Relaxed point defects in SrK2Ta2O7 (I4/mmm)

Each is one defect in a periodic cell, named by the atoms that it adds and removes. Nearby atoms may have rearranged, and its site needn't be the most stable one. Unless it was free, the lattice is the bulk crystal's, which may come from another functional.

One Ta vacancy (K18O63Sr9Ta17, charge -5), loosely relaxed in r2SCAN:
107
Lattice="11.937 0 0 0 11.937 0 5.9685 5.9685 10.8871" pbc="T T T"
Sr 5.968 1.954 0.019
O 3.995 3.997 0.012
O 7.939 3.998 0.011
Sr 1.953 5.97 0.019
Sr 5.968 5.969 0.029
Sr 9.984 5.968 0.018
O 3.995 7.941 0.011
O 7.941 7.943 0.011
Sr 5.967 9.986 0.018
Sr 1.811 1.812 0.18
Sr 10.126 1.811 0.181
Sr 1.809 10.128 0.182
Sr 10.125 10.126 0.18
O 11.938 5.969 1.773
O 5.968 11.94 1.774
O 4.045 2.011 1.909
O 7.892 2.011 1.908
O 11.937 2.145 1.858
O 2.009 4.047 1.909
O 5.968 4.018 1.913
O 9.927 4.048 1.909
O 4.016 5.97 1.913
O 7.92 5.969 1.912
O 2.009 7.894 1.909
O 5.968 7.922 1.911
O 9.926 7.891 1.908
O 11.934 9.794 1.857
O 4.046 9.929 1.909
O 7.89 9.928 1.909
O 2.143 11.939 1.859
O 9.792 11.938 1.856
Ta 3.97 3.971 2.109
Ta 7.967 3.97 2.109
Ta 11.937 3.972 2.128
Ta 3.969 7.969 2.109
Ta 7.966 7.967 2.109
Ta 11.936 7.966 2.126
Ta 3.97 11.938 2.127
Ta 7.965 11.937 2.127
O 3.996 3.997 3.97
O 7.942 3.996 3.97
O 11.936 4.072 3.991
O 3.995 7.944 3.971
O 7.94 7.942 3.97
O 11.936 7.868 3.989
O 4.069 11.938 3.991
O 7.867 11.938 3.99
K 5.969 5.97 4.148
K 10.217 10.219 4.078
K 13.654 10.218 4.08
K 10.218 13.654 4.078
K 13.652 13.655 4.082
K 9.938 5.97 4.199
K 13.934 5.968 4.198
K 5.968 9.939 4.198
K 5.966 13.935 4.198
O 11.935 11.936 4.643
K 11.938 3.925 6.658
K 3.961 3.963 6.651
K 7.977 3.962 6.653
K 3.961 7.978 6.654
K 7.975 7.976 6.653
K 11.937 8.013 6.657
K 3.924 11.939 6.658
K 8.012 11.939 6.657
O 5.966 5.969 6.8
O 9.974 5.969 6.902
O 13.898 5.969 6.901
O 5.968 9.976 6.902
O 5.967 13.9 6.9
O 9.907 9.908 6.964
O 13.965 9.909 6.964
K 11.935 11.936 6.986
O 9.908 13.966 6.964
O 13.965 13.966 6.964
Ta 5.968 5.969 8.71
Ta 9.944 5.969 8.782
Ta 13.928 5.969 8.78
Ta 5.968 9.946 8.781
Ta 9.931 9.932 8.819
Ta 13.941 9.932 8.819
Ta 5.967 13.93 8.78
Ta 9.931 13.943 8.819
Ta 13.941 13.943 8.819
O 7.965 5.968 8.863
O 11.936 5.97 8.925
O 15.906 5.968 8.863
O 5.967 7.967 8.863
O 5.965 11.938 8.926
O 5.967 15.908 8.862
O 9.958 7.954 8.979
O 13.911 7.954 8.979
O 11.935 9.936 8.998
O 7.952 9.962 8.979
O 15.919 9.961 8.979
O 9.936 11.937 8.997
O 13.935 11.938 8.998
O 7.953 13.911 8.977
O 11.936 13.936 8.998
O 15.919 13.914 8.98
O 9.96 15.921 8.979
O 13.91 15.921 8.979
O 5.967 5.97 10.657
O 9.973 5.969 10.829
O 13.9 5.967 10.828
O 5.968 9.973 10.829
O 5.969 13.902 10.827

One Ta vacancy (K18O63Sr9Ta17, charge -3, atomic moments summing to 1.7 μB), loosely relaxed in r2SCAN:
107
Lattice="11.937 0 0 0 11.937 0 5.9685 5.9685 10.8871" pbc="T T T"
Sr 5.968 1.987 0.015
O 3.995 3.995 0.002
O 7.943 3.992 0.003
Sr 1.988 5.971 0.016
Sr 5.966 5.969 0.017
Sr 9.946 5.968 0.016
O 3.995 7.942 0.002
O 7.942 7.944 0.002
Sr 5.966 9.951 0.015
Sr 1.831 1.828 0.185
Sr 10.109 1.822 0.186
Sr 1.826 10.116 0.183
Sr 10.105 10.112 0.186
O 11.937 5.969 1.743
O 5.968 11.938 1.745
O 4.039 2.009 1.911
O 7.899 2.007 1.913
O 11.939 2.132 1.896
O 2.007 4.04 1.911
O 5.968 4.014 1.913
O 9.93 4.039 1.913
O 4.014 5.97 1.913
O 7.923 5.969 1.911
O 2.006 7.901 1.909
O 5.968 7.925 1.913
O 9.929 7.9 1.911
O 11.937 9.807 1.894
O 4.039 9.931 1.91
O 7.896 9.931 1.911
O 2.132 11.939 1.895
O 9.804 11.936 1.897
Ta 3.974 3.977 2.104
Ta 7.961 3.975 2.104
Ta 11.936 3.977 2.131
Ta 3.973 7.964 2.104
Ta 7.96 7.962 2.104
Ta 11.935 7.962 2.129
Ta 3.975 11.939 2.128
Ta 7.96 11.937 2.13
O 3.977 3.978 3.967
O 7.96 3.978 3.967
O 11.937 4.066 3.995
O 11.937 7.874 3.993
O 3.976 7.963 3.967
O 7.96 7.962 3.967
O 4.065 11.938 3.993
O 7.87 11.937 3.994
K 10.069 10.074 4.085
K 13.799 10.076 4.082
K 10.067 13.802 4.085
K 13.801 13.802 4.082
K 5.968 5.97 4.154
K 9.926 5.97 4.21
K 13.945 5.968 4.209
K 5.967 9.928 4.21
K 5.965 13.946 4.209
O 11.934 11.939 4.489
K 3.959 3.96 6.66
K 7.978 3.961 6.662
K 11.939 3.952 6.68
K 3.959 7.979 6.662
K 7.977 7.978 6.661
K 11.937 7.987 6.678
K 3.951 11.939 6.678
K 7.986 11.938 6.679
O 5.966 5.968 6.804
O 9.993 5.969 6.911
O 13.882 5.967 6.91
O 9.946 9.947 6.941
O 13.926 9.949 6.941
O 5.969 9.994 6.911
K 11.935 11.939 6.91
O 5.967 13.883 6.911
O 9.945 13.93 6.941
O 13.927 13.927 6.941
Ta 5.968 5.969 8.703
Ta 9.941 5.97 8.781
Ta 13.932 5.969 8.779
Ta 5.968 9.942 8.78
Ta 9.933 9.935 8.807
Ta 13.939 9.934 8.807
Ta 5.967 13.933 8.78
Ta 9.932 13.941 8.807
Ta 13.939 13.94 8.807
O 7.965 5.968 8.867
O 15.908 5.966 8.867
O 5.969 7.966 8.867
O 5.967 15.908 8.87
O 11.937 5.966 8.996
O 9.966 7.956 8.964
O 13.905 7.955 8.962
O 7.955 9.966 8.966
O 11.936 9.952 8.986
O 15.917 9.967 8.964
O 5.968 11.937 9.001
O 9.951 11.937 8.984
O 13.919 11.937 8.988
O 7.954 13.907 8.966
O 11.936 13.92 8.985
O 15.916 13.906 8.965
O 9.965 15.919 8.967
O 13.905 15.918 8.965
O 5.966 5.972 10.669
O 9.922 5.972 10.844
O 13.955 5.969 10.844
O 5.966 9.916 10.846
O 5.965 13.957 10.845

One Ta vacancy (K18O63Sr9Ta17, charge -4, atomic moments summing to 0.8 μB), loosely relaxed in r2SCAN:
107
Lattice="11.937 0 0 0 11.937 0 5.9685 5.9685 10.8871" pbc="T T T"
Sr 5.968 1.954 0.016
O 3.999 4.001 0.001
O 7.937 4 0.001
Sr 1.953 5.97 0.016
Sr 5.967 5.969 0.019
Sr 9.983 5.968 0.016
O 3.998 7.938 0
O 7.937 7.939 0.001
Sr 5.967 9.985 0.016
Sr 1.802 1.804 0.191
Sr 10.135 1.803 0.193
Sr 1.801 10.136 0.193
Sr 10.133 10.135 0.191
O 11.937 5.969 1.774
O 5.968 11.94 1.775
O 4.036 2.01 1.91
O 7.901 2.01 1.909
O 11.937 2.13 1.912
O 2.009 4.039 1.91
O 5.968 4.015 1.914
O 9.928 4.039 1.91
O 4.013 5.97 1.914
O 7.924 5.969 1.913
O 2.008 7.903 1.91
O 5.968 7.926 1.912
O 9.927 7.901 1.909
O 11.935 9.808 1.911
O 4.037 9.93 1.91
O 7.899 9.929 1.91
O 2.129 11.939 1.911
O 9.807 11.938 1.911
Ta 3.974 3.975 2.098
Ta 7.963 3.974 2.098
Ta 11.937 3.969 2.129
Ta 3.973 7.965 2.098
Ta 7.962 7.963 2.098
Ta 11.935 7.969 2.129
Ta 3.968 11.939 2.129
Ta 7.968 11.937 2.129
O 3.978 3.98 3.964
O 7.959 3.979 3.964
O 11.937 4.066 3.998
O 11.936 7.874 3.997
O 3.978 7.96 3.964
O 7.958 7.96 3.964
O 4.064 11.939 3.998
O 7.872 11.938 3.998
K 10.082 10.083 4.078
K 13.791 10.084 4.077
K 10.083 13.791 4.076
K 13.79 13.792 4.077
K 5.969 5.97 4.151
K 9.935 5.97 4.202
K 13.937 5.968 4.202
K 5.968 9.936 4.203
K 5.966 13.938 4.202
O 11.936 11.937 4.536
K 3.964 3.965 6.661
K 7.974 3.964 6.663
K 11.938 3.961 6.683
K 3.964 7.975 6.663
K 7.972 7.974 6.663
K 11.936 7.979 6.682
K 3.959 11.939 6.683
K 7.977 11.938 6.682
O 5.966 5.968 6.8
O 9.976 5.97 6.908
O 13.895 5.969 6.907
O 9.943 9.944 6.94
O 13.928 9.945 6.94
O 5.968 9.978 6.908
K 11.935 11.937 6.934
O 5.966 13.897 6.907
O 9.944 13.93 6.939
O 13.929 13.93 6.94
Ta 5.968 5.969 8.706
Ta 9.939 5.969 8.786
Ta 13.933 5.969 8.785
Ta 5.967 9.941 8.786
Ta 9.932 9.934 8.808
Ta 13.94 9.933 8.808
Ta 5.967 13.934 8.786
Ta 9.932 13.942 8.808
Ta 13.94 13.941 8.808
O 7.964 5.968 8.865
O 15.907 5.967 8.865
O 5.967 7.966 8.864
O 5.967 15.909 8.865
O 11.936 5.968 8.955
O 9.965 7.959 8.964
O 13.904 7.959 8.963
O 7.958 9.969 8.964
O 11.936 9.952 8.982
O 15.914 9.968 8.964
O 5.965 11.937 8.955
O 9.951 11.937 8.982
O 13.919 11.937 8.983
O 7.958 13.904 8.962
O 11.936 13.92 8.983
O 15.913 13.906 8.964
O 9.967 15.915 8.963
O 13.903 15.915 8.963
O 5.967 5.969 10.664
O 9.942 5.969 10.837
O 13.931 5.968 10.837
O 5.968 9.942 10.837
O 5.968 13.933 10.837

One Ta vacancy (K18O63Sr9Ta17, charge -2, atomic moments summing to 2.5 μB), loosely relaxed in r2SCAN:
107
Lattice="11.937 0 0 0 11.937 0 5.9685 5.9685 10.8871" pbc="T T T"
Sr 5.967 2.019 0.019
O 3.99 3.991 0.003
O 7.947 3.988 0.004
Sr 2.019 5.972 0.019
Sr 5.967 5.97 0.02
Sr 9.915 5.969 0.02
O 3.991 7.946 0.003
O 7.946 7.949 0.004
Sr 5.965 9.92 0.019
Sr 10.089 1.85 0.167
Sr 1.852 1.854 0.163
Sr 1.847 10.088 0.167
Sr 10.086 10.084 0.163
O 11.936 5.969 1.731
O 5.967 11.939 1.736
O 9.795 11.936 1.848
O 4.036 2.007 1.916
O 7.898 2.006 1.919
O 11.939 2.137 1.865
O 2.004 4.042 1.916
O 5.968 4.012 1.913
O 9.932 4.041 1.919
O 4.012 5.97 1.915
O 7.924 5.969 1.914
O 2.003 7.899 1.915
O 5.967 7.927 1.913
O 9.931 7.899 1.919
O 11.935 9.804 1.866
O 4.036 9.933 1.915
O 7.897 9.932 1.919
O 2.135 11.94 1.855
Ta 3.977 3.979 2.11
Ta 7.959 3.977 2.111
Ta 11.937 3.99 2.137
Ta 3.975 7.961 2.11
Ta 7.957 7.96 2.111
Ta 11.934 7.95 2.134
Ta 3.984 11.939 2.128
Ta 7.945 11.937 2.133
O 3.974 3.974 3.97
O 7.961 3.975 3.971
O 11.938 4.055 3.996
O 11.936 7.883 3.993
O 3.973 7.967 3.97
O 7.96 7.964 3.971
O 4.047 11.939 3.99
O 7.888 11.937 3.993
K 10.056 10.056 4.097
K 13.813 10.058 4.092
K 10.057 13.814 4.092
K 13.814 13.815 4.093
K 5.966 5.969 4.161
K 9.917 5.969 4.219
K 13.956 5.968 4.216
K 5.965 9.924 4.217
K 5.965 13.951 4.216
O 11.936 11.936 4.429
K 11.939 3.943 6.678
K 3.959 3.957 6.657
K 7.979 3.959 6.66
K 3.96 7.983 6.659
K 7.978 7.98 6.659
K 11.937 7.998 6.676
K 3.94 11.94 6.675
K 7.996 11.938 6.676
O 5.959 5.969 6.815
O 10.003 5.97 6.911
O 13.878 5.968 6.907
O 9.945 9.947 6.94
O 13.927 9.948 6.94
O 5.97 10.008 6.911
K 11.937 11.94 6.879
O 5.968 13.87 6.911
O 9.946 13.928 6.94
O 13.927 13.928 6.941
Ta 5.971 5.968 8.71
Ta 9.943 5.97 8.772
Ta 13.932 5.969 8.767
Ta 5.968 9.944 8.77
Ta 9.934 9.936 8.805
Ta 13.938 9.936 8.805
Ta 5.968 13.932 8.771
Ta 9.934 13.94 8.804
Ta 13.938 13.94 8.806
O 7.968 5.967 8.88
O 15.905 5.967 8.888
O 5.969 7.968 8.877
O 5.968 15.906 8.88
O 11.939 5.968 9.019
O 9.963 7.954 8.967
O 13.908 7.953 8.966
O 11.936 9.95 8.987
O 7.952 9.965 8.971
O 15.921 9.967 8.969
O 5.969 11.937 9.037
O 9.95 11.938 8.985
O 13.92 11.937 8.987
O 7.952 13.909 8.97
O 11.936 13.923 8.987
O 15.921 13.907 8.969
O 9.965 15.921 8.967
O 13.909 15.922 8.968
O 5.964 5.973 10.676
O 9.924 5.97 10.853
O 13.948 5.969 10.856
O 5.967 9.901 10.858
O 5.965 13.97 10.857

One interstitial O atom (K18O64Sr9Ta18, charge -2), loosely relaxed in r2SCAN:
109
Lattice="11.937 0 0 0 11.937 0 5.9685 5.9685 10.8871" pbc="T T T"
O 3.98 0.076 0.013
Sr 2.005 1.989 0.011
Sr 5.952 1.988 0.011
Sr 9.947 1.986 0.012
O 3.981 3.899 0.015
O 8 3.991 0.009
O 11.891 3.994 0.009
O 8.006 11.919 0.013
O 11.887 11.92 0.012
Sr 1.958 6.078 0.077
Sr 6 6.08 0.082
Sr 1.961 9.839 0.076
Sr 5.998 9.839 0.081
O 9.956 7.936 1.098
O 3.983 1.989 1.948
O 7.889 1.991 1.88
O 11.999 1.99 1.877
O 1.984 4.009 1.894
O 5.972 4.022 1.897
O 3.97 5.952 1.891
O 8.061 5.966 1.946
O 11.841 5.964 1.947
O 2.008 7.968 1.895
O 5.927 7.966 1.886
O 3.973 9.965 1.891
O 1.986 11.911 1.89
O 5.971 11.901 1.893
O 9.947 3.875 1.958
O 8.048 9.95 1.955
O 11.85 9.952 1.952
O 9.946 12.037 1.971
Ta 3.978 3.988 2.101
Ta 7.957 3.986 2.109
Ta 11.937 3.984 2.109
Ta 3.974 7.957 2.129
Ta 3.98 11.923 2.102
Ta 7.955 11.938 2.109
Ta 11.941 11.938 2.109
Ta 8.232 7.963 2.232
Ta 11.683 7.961 2.233
O 9.95 8.016 3.326
O 7.925 3.931 3.969
O 11.971 3.927 3.97
O 3.977 3.968 3.962
O 7.613 7.92 3.996
O 12.284 7.923 4.003
O 3.976 7.958 3.987
O 3.979 11.94 3.962
O 7.913 11.996 3.971
O 11.983 11.996 3.97
K 5.935 5.972 4.186
K 13.957 5.969 4.189
K 5.954 9.92 4.18
K 13.943 9.924 4.183
K 5.943 13.928 4.222
K 9.947 13.936 4.197
K 13.951 13.924 4.224
K 9.949 5.739 4.36
K 9.952 10.248 4.382
K 8.006 7.956 6.618
K 11.889 7.956 6.621
K 7.926 3.946 6.706
K 11.969 3.947 6.708
K 3.979 3.972 6.695
K 3.979 7.957 6.67
K 3.979 11.939 6.691
K 7.921 11.972 6.71
K 11.976 11.972 6.712
O 5.989 5.979 6.932
O 13.906 5.976 6.933
O 5.993 9.934 6.931
O 13.902 9.935 6.931
O 5.931 13.927 6.945
O 9.953 13.921 6.897
O 9.947 5.922 6.966
O 9.946 9.993 6.968
O 13.955 13.928 6.953
Ta 5.979 5.971 8.788
Ta 9.947 5.953 8.824
Ta 13.915 5.971 8.79
Ta 5.98 9.939 8.787
Ta 13.913 9.939 8.788
Ta 9.947 9.959 8.824
Ta 5.961 13.924 8.832
Ta 9.946 13.924 8.772
Ta 13.933 13.925 8.84
O 15.915 6.02 8.943
O 9.943 7.957 8.947
O 15.915 9.89 8.94
O 7.967 13.922 8.863
O 11.925 13.922 8.886
O 7.954 5.96 9.014
O 11.939 5.965 9.012
O 6.001 7.956 9.012
O 13.894 7.956 9.012
O 11.938 9.946 9.011
O 7.955 9.951 9.015
O 5.94 11.921 8.964
O 9.948 11.936 9.015
O 13.949 11.921 8.97
O 15.915 13.925 9.035
O 5.94 15.928 8.966
O 9.948 15.912 9.011
O 13.95 15.928 8.97
Sr 15.916 11.842 10.842
O 6.192 13.93 10.842
O 9.931 13.924 10.848
Sr 15.918 15.992 10.846
O 13.712 13.932 10.854

One interstitial O atom (K18O64Sr9Ta18, charge -1, atomic moments summing to 0.9 μB), loosely relaxed in r2SCAN:
109
Lattice="11.937 0 0 0 11.937 0 5.9685 5.9685 10.8871" pbc="T T T"
O 3.98 0.058 0.01
Sr 2.006 1.989 0.008
Sr 5.951 1.988 0.008
Sr 9.947 1.989 0.011
O 3.98 3.919 0.011
O 7.997 3.986 0.014
O 11.895 3.987 0.014
Sr 1.975 6.042 0.045
Sr 5.982 6.039 0.045
Sr 1.976 9.873 0.046
Sr 5.984 9.875 0.045
O 7.999 11.928 0.015
O 11.893 11.927 0.015
O 9.95 7.958 1.161
O 3.984 1.99 1.937
O 7.893 1.989 1.893
O 11.997 1.989 1.893
O 1.987 4.013 1.897
O 5.97 4.02 1.899
O 3.977 5.961 1.893
O 8.043 5.966 1.943
O 11.856 5.966 1.943
O 2 7.96 1.904
O 5.957 7.958 1.898
O 8.038 9.949 1.945
O 11.859 9.949 1.945
O 3.979 9.955 1.893
O 1.988 11.905 1.896
O 5.97 11.899 1.897
O 9.947 3.894 1.958
O 9.947 12.02 1.962
Ta 3.979 3.986 2.101
Ta 7.952 3.977 2.115
Ta 11.942 3.977 2.115
Ta 3.979 7.957 2.121
Ta 3.98 11.928 2.101
Ta 7.952 11.94 2.115
Ta 11.943 11.94 2.115
Ta 8.067 7.958 2.181
Ta 11.829 7.958 2.185
O 9.948 7.967 3.105
O 7.926 3.938 3.974
O 11.969 3.936 3.974
O 3.977 3.968 3.96
O 3.981 7.958 3.975
O 7.615 7.951 3.989
O 12.277 7.952 3.993
O 3.979 11.945 3.96
O 7.924 11.98 3.975
O 11.971 11.979 3.975
K 5.928 5.957 4.21
K 13.965 5.959 4.21
K 5.932 9.953 4.21
K 13.964 9.951 4.208
K 5.944 13.927 4.232
K 9.946 13.928 4.207
K 13.95 13.924 4.233
K 9.948 5.746 4.336
K 9.948 10.181 4.34
K 7.973 7.958 6.64
K 11.921 7.957 6.64
K 7.928 3.948 6.707
K 11.967 3.949 6.707
K 3.979 3.977 6.699
K 3.981 7.958 6.673
K 3.978 11.938 6.697
K 7.927 11.968 6.708
K 11.968 11.967 6.707
O 5.984 5.971 6.936
O 13.912 5.969 6.935
O 5.984 9.945 6.936
O 13.91 9.943 6.934
O 9.949 13.925 6.901
O 9.946 5.94 6.954
O 9.946 9.974 6.954
O 5.918 13.926 6.965
O 13.972 13.927 6.967
Ta 5.978 5.973 8.791
Ta 9.946 5.959 8.812
Ta 13.916 5.973 8.79
Ta 5.978 9.941 8.791
Ta 13.916 9.94 8.789
Ta 9.946 9.955 8.811
Ta 5.96 13.926 8.84
Ta 9.947 13.926 8.769
Ta 13.934 13.926 8.841
O 7.965 13.925 8.888
O 11.928 13.924 8.895
O 7.955 5.958 9.01
O 11.937 5.962 9.008
O 15.915 6.014 8.954
O 6 7.957 9.006
O 9.943 7.957 8.955
O 13.893 7.957 9.004
O 15.915 9.899 8.955
O 7.956 9.954 9.01
O 11.937 9.951 9.007
O 5.942 11.925 8.986
O 9.947 11.936 9.004
O 13.946 11.924 8.988
O 5.943 15.926 8.987
O 9.947 15.914 9.003
O 13.947 15.926 8.989
O 15.915 13.925 9.089
Sr 15.915 11.812 10.856
O 6.196 13.926 10.877
O 9.941 13.926 10.861
O 13.702 13.926 10.879
Sr 15.916 16.041 10.855

One interstitial K atom (K19O63Sr9Ta18, charge +1), loosely relaxed in r2SCAN:
109
Lattice="11.937 0 0 0 11.937 0 5.9685 5.9685 10.8871" pbc="T T T"
Sr 9.948 5.99 0.033
O 7.994 7.957 0.043
O 11.902 7.957 0.043
Sr 9.948 9.92 0.032
O 7.936 1.989 1.838
O 11.962 1.988 1.838
O 3.981 1.988 1.878
O 2 3.989 1.873
O 5.96 3.99 1.873
O 9.948 3.953 1.901
O 3.981 5.964 1.882
O 7.976 5.963 1.947
O 11.922 5.963 1.947
O 1.991 7.958 1.896
O 5.97 7.958 1.898
O 3.981 9.949 1.881
O 7.975 9.951 1.945
O 11.923 9.951 1.946
O 2 11.926 1.872
O 5.96 11.927 1.872
O 9.948 11.962 1.899
O 9.949 7.959 2.034
Ta 3.98 3.973 2.08
Ta 7.934 3.96 2.072
Ta 11.963 3.959 2.072
Ta 3.981 7.956 2.097
Ta 7.95 7.956 2.135
Ta 11.948 7.956 2.134
Ta 3.98 11.939 2.08
Ta 7.934 11.953 2.072
Ta 11.963 11.952 2.072
O 7.919 3.913 3.935
O 11.978 3.911 3.934
O 3.979 3.963 3.932
O 3.98 11.947 3.932
O 7.919 12.001 3.934
O 11.977 12 3.934
O 3.98 7.956 3.953
O 7.862 7.957 4.005
O 12.037 7.958 4.004
K 9.949 5.579 4.069
K 9.948 10.332 4.067
K 5.942 5.934 4.209
K 13.954 5.934 4.209
K 5.941 9.978 4.209
K 13.956 9.979 4.207
K 5.945 13.923 4.22
K 9.948 13.923 4.203
K 13.951 13.92 4.22
K 9.951 7.953 5.439
K 7.925 3.949 6.676
K 3.983 3.953 6.663
K 11.971 3.95 6.674
K 3.981 7.957 6.679
K 3.98 11.961 6.663
K 7.927 11.963 6.674
K 11.971 11.962 6.674
K 7.575 7.957 6.818
K 12.323 7.956 6.814
O 5.905 5.928 6.949
O 9.947 5.869 6.879
O 13.992 5.926 6.948
O 5.903 9.985 6.949
O 9.947 10.038 6.878
O 13.992 9.985 6.948
O 9.948 13.924 6.928
O 13.94 13.926 6.95
O 5.957 13.924 6.951
Ta 9.948 5.956 8.75
Ta 9.948 9.954 8.749
Ta 5.952 5.942 8.811
Ta 13.945 5.941 8.81
Ta 5.951 9.971 8.812
Ta 13.944 9.97 8.811
Ta 5.964 13.924 8.802
Ta 9.948 13.924 8.784
Ta 13.932 13.924 8.801
O 7.954 5.982 8.937
O 11.942 5.981 8.936
O 9.947 7.955 8.852
O 7.953 9.928 8.936
O 11.942 9.928 8.935
O 15.916 5.943 9.044
O 5.943 7.956 8.983
O 13.951 7.956 8.982
O 15.916 9.968 9.044
O 5.979 11.944 9.011
O 9.946 11.934 8.982
O 13.915 11.945 9.009
O 7.955 13.923 9.002
O 11.94 13.923 9.001
O 15.916 13.922 9.003
O 5.978 15.904 9.011
O 9.946 15.913 8.984
O 13.916 15.904 9.01
O 9.948 6 10.84
Sr 11.913 7.957 10.849
O 9.947 9.912 10.838
Sr 7.985 7.957 10.851
Sr 15.917 7.956 10.884
O 5.991 9.969 10.885
O 13.904 9.97 10.885
Sr 7.972 11.946 10.885
Sr 11.926 11.945 10.885
O 9.949 13.923 10.884
Sr 7.971 15.903 10.884
Sr 11.926 15.902 10.884
O 5.992 17.881 10.885
O 13.904 17.883 10.885

One interstitial Sr atom (K18O63Sr10Ta18, charge +2), loosely relaxed in r2SCAN:
109
Lattice="11.937 0 0 0 11.937 0 5.9685 5.9685 10.8871" pbc="T T T"
O 3.971 0.012 0.003
Sr 9.935 1.933 -0.001
O 7.947 11.901 0.022
O 11.932 11.903 0.021
O 9.94 7.949 1.847
O 3.964 9.916 1.843
O 3.977 1.97 1.863
O 11.919 1.957 1.949
O 1.992 3.942 1.855
O 5.95 3.947 1.851
O 9.939 3.957 1.866
O 3.974 5.944 1.883
O 7.943 5.945 1.867
O 11.939 5.944 1.876
O 1.98 7.954 1.904
O 5.961 7.962 1.914
O 8.031 9.911 1.901
O 11.859 9.912 1.89
O 1.97 11.898 1.942
O 5.97 11.884 1.943
O 9.939 11.901 1.903
O 7.958 1.956 1.954
Ta 7.923 7.904 2.022
Ta 11.955 7.9 2.021
Ta 3.969 3.96 2.064
Ta 7.923 3.964 2.058
Ta 11.951 3.96 2.059
Ta 3.969 7.922 2.07
Ta 3.97 11.909 2.085
Ta 7.942 11.913 2.077
Ta 11.933 11.91 2.075
O 3.971 3.965 3.911
O 7.908 4.002 3.917
O 11.967 3.997 3.918
O 3.966 7.918 3.92
O 8.076 8.002 3.908
O 11.806 8.01 3.906
Sr 9.941 9.704 3.859
O 3.97 11.915 3.943
K 9.935 2.269 4.02
O 8.052 11.768 3.967
O 11.821 11.761 3.964
K 5.944 5.949 4.201
K 9.941 5.917 4.2
K 13.925 5.949 4.197
K 5.927 9.876 4.176
K 13.95 9.878 4.177
K 5.932 13.935 4.175
K 13.943 13.933 4.175
K 9.938 12.013 5.714
K 3.968 3.978 6.639
K 7.905 3.997 6.647
K 11.972 3.993 6.648
K 3.967 7.891 6.641
K 7.915 7.886 6.65
K 11.963 7.888 6.648
K 3.969 11.899 6.662
K 7.423 11.869 6.702
K 12.441 11.868 6.712
O 9.938 9.755 6.787
O 5.946 5.947 6.93
O 9.939 5.922 6.922
O 13.928 5.947 6.928
O 5.854 9.847 6.932
O 14.021 9.852 6.934
O 5.886 13.942 6.922
O 13.993 13.935 6.921
O 9.937 14.16 6.883
Ta 9.936 9.908 8.673
O 9.939 11.916 8.682
Ta 9.936 13.927 8.729
Ta 5.958 5.937 8.777
Ta 9.938 5.939 8.77
Ta 13.917 5.937 8.775
Ta 5.936 9.883 8.791
Ta 13.937 9.883 8.793
Ta 5.941 13.918 8.78
Ta 13.93 13.917 8.779
O 7.946 9.936 8.871
O 11.93 9.936 8.873
O 5.93 11.904 8.946
O 7.944 13.881 8.922
O 11.933 13.881 8.917
O 7.947 5.939 8.984
O 11.929 5.941 8.983
O 15.905 5.94 8.998
O 5.967 7.916 9.012
O 9.938 7.935 8.958
O 13.908 7.916 9.01
O 13.945 11.903 8.956
O 15.906 13.914 9.038
O 5.963 15.893 8.991
O 13.911 15.893 8.986
O 15.907 9.893 9.06
O 9.939 15.899 9.053
Sr 7.975 7.93 10.85
Sr 11.899 7.931 10.849
O 9.936 10 10.78
Sr 7.978 11.888 10.808
Sr 11.89 11.889 10.806
O 9.946 13.805 10.831
O 6.012 9.915 10.872
O 13.871 9.904 10.872
Sr 15.906 11.893 10.852
O 6.001 13.899 10.869
O 13.874 13.909 10.87
Sr 7.956 15.901 10.855
Sr 11.913 15.9 10.854
Sr 15.905 15.91 10.855
